Relaxed surfaces of Y3Mg (P63/mmc)

Miller indices refer to the conventional cell with roughly a = 7.1 Å, c = 5.7 Å. A slab's termination, or an adsorbate's site, needn't be the most stable one. Unless it was free, the lattice is the bulk crystal's, which may come from another functional.

A (10-10) slab (4 Mg and 12 Y atoms), relaxed in r2SCAN:
16
Lattice="5.6853 0 0 0 7.052 0 0 0 25.5632" pbc="T T F"
Y 1.421 0 7.657
Mg 1.421 3.526 7.932
Y 4.264 1.772 8.764
Y 4.264 5.28 8.764
Y 1.421 1.795 10.712
Y 1.421 5.257 10.712
Mg 4.264 3.526 11.735
Y 4.264 0 11.838
Y 1.421 3.526 13.725
Mg 1.421 0 13.829
Y 4.264 1.731 14.851
Y 4.264 5.321 14.851
Y 1.421 1.754 16.799
Y 1.421 5.298 16.799
Mg 4.264 0 17.631
Y 4.264 3.526 17.907

A (0001) slab (4 Mg and 12 Y atoms), relaxed in r2SCAN:
16
Lattice="7.052 0 0 -3.526 6.1072 0 0 0 23.828" pbc="T T F"
Y 1.778 1.026 7.68
Y 5.274 1.026 7.68
Y 3.526 4.055 7.68
Mg 0 4.071 7.776
Mg 3.526 2.036 10.449
Y 0 2.068 10.486
Y -1.735 5.073 10.486
Y 1.735 5.073 10.486
Y 1.791 1.034 13.342
Y 5.261 1.034 13.342
Y 3.526 4.039 13.342
Mg 0 4.071 13.379
Mg 3.526 2.036 16.052
Y 0 2.053 16.149
Y -1.748 5.081 16.149
Y 1.748 5.081 16.149

A (20-21) slab (8 Mg and 24 Y atoms), relaxed in r2SCAN:
32
Lattice="7.052 0 0 3.526 12.907 0 0 0 23.856" pbc="T T F"
Y 5.317 12.19 7.734
Y 8.786 12.19 7.734
Y 3.526 5.596 7.784
Mg 7.052 5.743 7.902
Y 7.052 2.29 8.071
Y 5.312 8.656 8.122
Y 8.792 8.656 8.122
Mg 3.526 2.108 8.296
Y 1.796 4.207 10.347
Y 5.256 4.207 10.347
Mg 7.052 10.69 10.311
Y 3.526 10.615 10.352
Mg 3.526 7.232 10.737
Y 1.791 0.722 10.833
Y 5.261 0.722 10.833
Y 7.052 7.226 10.754
Y 5.261 9.296 13.023
Y 8.843 9.296 13.023
Mg 3.526 2.785 13.119
Y 7.052 2.791 13.102
Y 1.796 5.81 13.509
Y 5.256 5.81 13.509
Mg 3.526 12.234 13.545
Y 7.052 12.309 13.504
Mg 3.526 7.909 15.56
Y 1.74 1.361 15.734
Y 5.312 1.361 15.734
Y 7.052 7.728 15.785
Mg 7.052 4.274 15.954
Y 3.526 4.421 16.072
Y 5.261 10.735 16.122
Y 8.843 10.735 16.122

A (30-31) slab (12 Mg and 36 Y atoms), relaxed in r2SCAN:
48
Lattice="7.052 0 0 3.526 18.1164 0 0 0 25.9207" pbc="T T F"
Y 3.526 14.757 7.719
Y 5.309 11.797 7.771
Y 8.794 11.797 7.771
Mg 7.052 14.621 7.915
Y 1.745 8.396 8.684
Y 5.307 8.396 8.684
Y 3.526 5.333 8.767
Mg 7.052 5.493 8.873
Y 7.052 2.116 9.505
Y 5.291 17.116 9.598
Y 8.813 17.116 9.598
Mg 3.526 2 9.774
Y 3.526 10.665 10.63
Mg 7.052 10.723 10.565
Y 5.329 13.738 10.582
Y 8.775 13.738 10.582
Y 1.793 4.332 11.506
Y 5.259 4.332 11.506
Mg 3.526 7.367 11.471
Y 7.052 7.389 11.49
Mg 7.052 16.111 12.428
Y 1.785 0.977 12.451
Y 5.267 0.977 12.451
Y 3.526 16.076 12.495
Y 7.052 12.746 13.426
Y 5.267 9.728 13.47
Y 8.837 9.728 13.47
Mg 3.526 12.711 13.492
Mg 3.526 3.339 14.45
Y 7.052 3.316 14.431
Y 1.793 6.373 14.414
Y 5.259 6.373 14.414
Y 3.526 0.04 15.291
Y 5.249 15.084 15.339
Y 8.855 15.084 15.339
Mg 3.526 18.098 15.356
Mg 3.526 8.705 16.146
Y 5.287 11.706 16.323
Y 8.817 11.706 16.323
Y 7.052 8.589 16.415
Mg 7.052 5.212 17.047
Y 1.745 2.309 17.237
Y 5.307 2.309 17.237
Y 3.526 5.372 17.154
Mg 3.526 14.201 18.006
Y 5.269 17.024 18.15
Y 8.835 17.024 18.15
Y 7.052 14.064 18.202
